Relaxed crystal structures

In3BO3 (P63/m), relaxed in r2SCAN:
{"group": "P6_3/m", "cell": {"a": 8.606, "c": 3.536}, "sites": [["In", "6h", 0.29, 0.9691, 0.25], ["B", "2d", "2/3", "1/3", 0.25], ["O", "6h", 0.5887, 0.1489, 0.25]]}

InBO2 (R-3), relaxed in r2SCAN:
{"group": "R-3", "cell": {"a": 14.303, "c": 5.686}, "sites": [["In", "18f", 0.433, -0.0042, 0.2705], ["B", "18f", 0.069, -0.0451, 0.2603], ["O", "18f", 0.1336, -0.0876, 0.2764], ["O", "18f", 0.9336, 0.0435, 0.2531]]}

InReO4 (I41/a), relaxed in r2SCAN:
{"group": "I4_1/a", "origin": 2, "cell": {"a": 5.794, "c": 12.527}, "sites": [["Re", "4a", 0, 0.25, 0.125], ["In", "4b", 0, 0.25, 0.625], ["O", "16f", 0.1237, 0.0369, 0.2037]]}

Rb2In3Re5O20 (I-4), relaxed in r2SCAN:
{"group": "I-4", "cell": {"a": 13.041, "c": 12.748}, "sites": [["Re", "2a", 0, 0, 0], ["Re", "8g", 0.4012, 0.7981, 0.0002], ["Re", "2c", 0, 0.5, 0.25], ["Re", "8g", 0.4001, 0.3015, 0.2477], ["In", "2b", 0, 0, 0.5], ["Rb", "8g", 0.4012, 0.7991, 0.5001], ["In", "2d", 0, 0.5, 0.75], ["In", "8g", 0.4007, 0.3009, 0.7531], ["O", "8g", 0.0038, 0.8912, 0.0778], ["O", "8g", 0.4055, 0.6886, 0.0776], ["O", "8g", 0.3961, 0.9067, 0.0783], ["O", "8g", 0.2924, 0.7937, 0.9226], ["O", "8g", 0.5102, 0.8029, 0.9227], ["O", "8g", 0.9912, 0.6089, 0.1728], ["O", "8g", 0.3938, 0.4111, 0.1706], ["O", "8g", 0.4084, 0.1925, 0.1707], ["O", "8g", 0.5083, 0.3087, 0.326], ["O", "8g", 0.2906, 0.2939, 0.3241]]}

Rb2K3Re5O20 (I-4), relaxed in r2SCAN:
{"group": "I-4", "cell": {"a": 12.922, "c": 12.705}, "sites": [["Re", "2a", 0, 0, 0], ["Re", "8g", 0.4006, 0.7978, -0.0005], ["Re", "2c", 0, 0.5, 0.25], ["Re", "8g", 0.4004, 0.3019, 0.2468], ["K", "2b", 0, 0, 0.5], ["Rb", "8g", 0.4014, 0.7994, 0.5], ["K", "2d", 0, 0.5, 0.75], ["K", "8g", 0.3997, 0.3, 0.7506], ["O", "8g", 0.0011, 0.8902, 0.078], ["O", "8g", 0.4039, 0.6868, 0.0758], ["O", "8g", 0.3967, 0.9065, 0.079], ["O", "8g", 0.2907, 0.7956, 0.9216], ["O", "8g", 0.5103, 0.8028, 0.9215], ["O", "8g", 0.9897, 0.6097, 0.1727], ["O", "8g", 0.3933, 0.4113, 0.1684], ["O", "8g", 0.4098, 0.1912, 0.1709], ["O", "8g", 0.5092, 0.3106, 0.3255], ["O", "8g", 0.2898, 0.2941, 0.3232]]}

Rb2In3Re5O20 (C2), relaxed in r2SCAN:
{"group": "I2", "cell": {"a": 12.309, "b": 12.936, "c": 13.698, "beta": 92.76}, "sites": [["Re", "2a", 0, 0, 0], ["Re", "2b", 0.5, 0.2323, 0], ["Re", "4c", 0.799, -0.0037, 0.4009], ["Re", "4c", 0.6001, -0.0034, 0.7994], ["Re", "4c", 0.302, 0.2293, 0.4019], ["Re", "4c", 0.602, 0.7339, 0.3003], ["In", "2a", 0, 0.4896, 0], ["In", "2b", 0.5, 0.725, 0], ["In", "4c", 0.3022, 0.7293, 0.4011], ["In", "4c", 0.6005, 0.2232, 0.2967], ["Rb", "4c", 0.7986, 0.4758, 0.4004], ["Rb", "4c", 0.5987, 0.4757, 0.7988], ["O", "4c", 0.8835, 0.0767, 0], ["O", "4c", 0.9953, 0.9237, 0.897], ["O", "4c", 0.681, 0.0713, 0.4024], ["O", "4c", 0.5952, 0.9201, 0.6963], ["O", "4c", 0.9138, 0.075, 0.3998], ["O", "4c", 0.6077, 0.9209, 0.9029], ["O", "4c", 0.7945, 0.9207, 0.2973], ["O", "4c", 0.7152, 0.0746, 0.7977], ["O", "4c", 0.8069, 0.9203, 0.5041], ["O", "4c", 0.4828, 0.0725, 0.7999], ["O", "4c", 0.6155, 0.1559, 0.9944], ["O", "4c", 0.01, 0.8083, 0.6037], ["O", "4c", 0.4172, 0.1508, 0.4], ["O", "4c", 0.613, 0.8091, 0.4044], ["O", "4c", 0.185, 0.1549, 0.4061], ["O", "4c", 0.5901, 0.811, 0.1974], ["O", "4c", 0.3104, 0.3069, 0.5044], ["O", "4c", 0.4869, 0.6569, 0.3067], ["O", "4c", 0.2961, 0.3044, 0.2978], ["O", "4c", 0.7181, 0.658, 0.2926]]}

Tl2In3Re5O20 (C2/c), relaxed in r2SCAN:
{"group": "I2/a", "cell": {"a": 12.434, "b": 12.722, "c": 13.537, "beta": 92.4}, "sites": [["Re", "4e", 0.25, 0.1165, 0], ["Re", "8f", 0.0515, 0.1189, 0.4012], ["Re", "8f", 0.8501, 0.1211, 0.8017], ["In", "4e", 0.25, 0.6229, 0], ["In", "8f", 0.0514, 0.6206, 0.3972], ["Tl", "8f", 0.8511, 0.6302, 0.8007], ["O", "8f", 0.365, 0.0386, 0.9979], ["O", "8f", 0.2563, 0.1936, 0.105], ["O", "8f", 0.1646, 0.0386, 0.3973], ["O", "8f", 0.9352, 0.0437, 0.4065], ["O", "8f", 0.0623, 0.197, 0.5054], ["O", "8f", 0.0447, 0.1954, 0.2956], ["O", "8f", 0.9631, 0.0404, 0.7973], ["O", "8f", 0.7336, 0.0461, 0.8085], ["O", "8f", 0.8619, 0.1995, 0.9056], ["O", "8f", 0.8423, 0.1973, 0.6961]]}

Rb2In3Re5O20 (C2/c), relaxed in r2SCAN:
{"group": "I2/a", "cell": {"a": 12.678, "b": 12.773, "c": 13.395, "beta": 91.37}, "sites": [["Re", "4e", 0.25, 0.1175, 0], ["Re", "8f", 0.0506, 0.1217, 0.4016], ["Re", "8f", 0.8499, 0.1234, 0.8025], ["In", "4e", 0.25, 0.623, 0], ["In", "8f", 0.0524, 0.6206, 0.3987], ["Rb", "8f", 0.8508, 0.6291, 0.8007], ["O", "8f", 0.3627, 0.0399, 0.9976], ["O", "8f", 0.2547, 0.1945, 0.1059], ["O", "8f", 0.1614, 0.042, 0.3974], ["O", "8f", 0.9369, 0.0467, 0.4075], ["O", "8f", 0.0597, 0.2001, 0.5065], ["O", "8f", 0.0452, 0.1978, 0.2947], ["O", "8f", 0.9608, 0.0436, 0.7982], ["O", "8f", 0.7361, 0.0483, 0.8094], ["O", "8f", 0.8593, 0.2017, 0.9077], ["O", "8f", 0.8436, 0.1992, 0.6956]]}

Rb2In3Re5O20 (C2/c), relaxed in r2SCAN:
{"group": "I2/a", "cell": {"a": 12.39, "b": 12.902, "c": 13.649, "beta": 92.63}, "sites": [["Re", "4e", 0.25, 0.1227, 0], ["Re", "8f", 0.0475, 0.1174, 0.4007], ["Re", "8f", 0.8512, 0.1163, 0.7962], ["In", "4e", 0.25, 0.6091, 0], ["Rb", "8f", 0.0545, 0.6339, 0.4018], ["In", "8f", 0.8464, 0.6206, 0.7928], ["O", "8f", 0.3637, 0.0456, 0.9924], ["O", "8f", 0.2628, 0.1988, 0.1044], ["O", "8f", 0.1642, 0.0413, 0.4001], ["O", "8f", 0.9327, 0.0397, 0.4043], ["O", "8f", 0.0526, 0.1955, 0.5032], ["O", "8f", 0.04, 0.1916, 0.2957], ["O", "8f", 0.9687, 0.0435, 0.7907], ["O", "8f", 0.7378, 0.0363, 0.7968], ["O", "8f", 0.8562, 0.19, 0.9015], ["O", "8f", 0.8415, 0.1955, 0.6943]]}

Tl2In3Re5O20 (C2/m), relaxed in r2SCAN:
{"group": "I2/m", "cell": {"a": 5.52, "b": 28.711, "c": 13.449, "beta": 88.45}, "sites": [["Re", "4i", 0.299, 0, 0.134], ["Re", "8j", 0.2951, 0.2013, 0.1316], ["Re", "8j", 0.2906, 0.4002, 0.1292], ["In", "4i", 0.2777, 0, 0.6129], ["In", "8j", 0.2828, 0.2011, 0.6124], ["Tl", "8j", 0.282, 0.4001, 0.6196], ["O", "4i", 0.6057, 0, 0.1594], ["O", "8j", 0.6017, 0.2031, 0.1566], ["O", "8j", 0.5934, 0.4008, 0.1602], ["O", "4i", 0.1292, 0, 0.2439], ["O", "8j", 0.1251, 0.2007, 0.2412], ["O", "8j", 0.1091, 0.4001, 0.2357], ["O", "8j", 0.2327, 0.0491, 0.0654], ["O", "8j", 0.2358, 0.1516, 0.064], ["O", "8j", 0.2215, 0.25, 0.0618], ["O", "8j", 0.2334, 0.3509, 0.0595], ["O", "8j", 0.2304, 0.4493, 0.0587]]}

Tl2In3Re5O20 (C2/c), relaxed in r2SCAN:
{"group": "I2/a", "cell": {"a": 5.79, "b": 63.17, "c": 5.847, "beta": 89.77}, "sites": [["Re", "4e", 0.25, 0.0255, 0], ["Re", "4e", 0.25, 0.2255, 0], ["Re", "4e", 0.25, 0.4235, 0], ["Re", "4e", 0.25, 0.6269, 0], ["Re", "4e", 0.25, 0.8242, 0], ["In", "4e", 0.25, 0.1266, 0], ["In", "4e", 0.25, 0.324, 0], ["In", "4e", 0.25, 0.7253, 0], ["Tl", "4e", 0.25, 0.5255, 0], ["Tl", "4e", 0.25, 0.9236, 0], ["O", "8f", 0.1281, 0.0098, 0.7892], ["O", "8f", 0.1266, 0.2099, 0.7894], ["O", "8f", 0.129, 0.4078, 0.7884], ["O", "8f", 0.1258, 0.6113, 0.7903], ["O", "8f", 0.1268, 0.8086, 0.7893], ["O", "8f", 0.463, 0.0411, 0.8784], ["O", "8f", 0.4635, 0.2411, 0.8766], ["O", "8f", 0.4632, 0.4392, 0.879], ["O", "8f", 0.4635, 0.6425, 0.876], ["O", "8f", 0.4637, 0.8398, 0.8767]]}

InReO4 (C2/c), relaxed in r2SCAN:
{"group": "I2/a", "cell": {"a": 6.136, "b": 12.69, "c": 5.415, "beta": 93.28}, "sites": [["Re", "4e", 0.25, 0.1165, 0], ["In", "4e", 0.25, 0.6234, 0], ["O", "8f", 0.125, 0.0384, 0.7673], ["O", "8f", 0.4471, 0.1938, 0.8757]]}
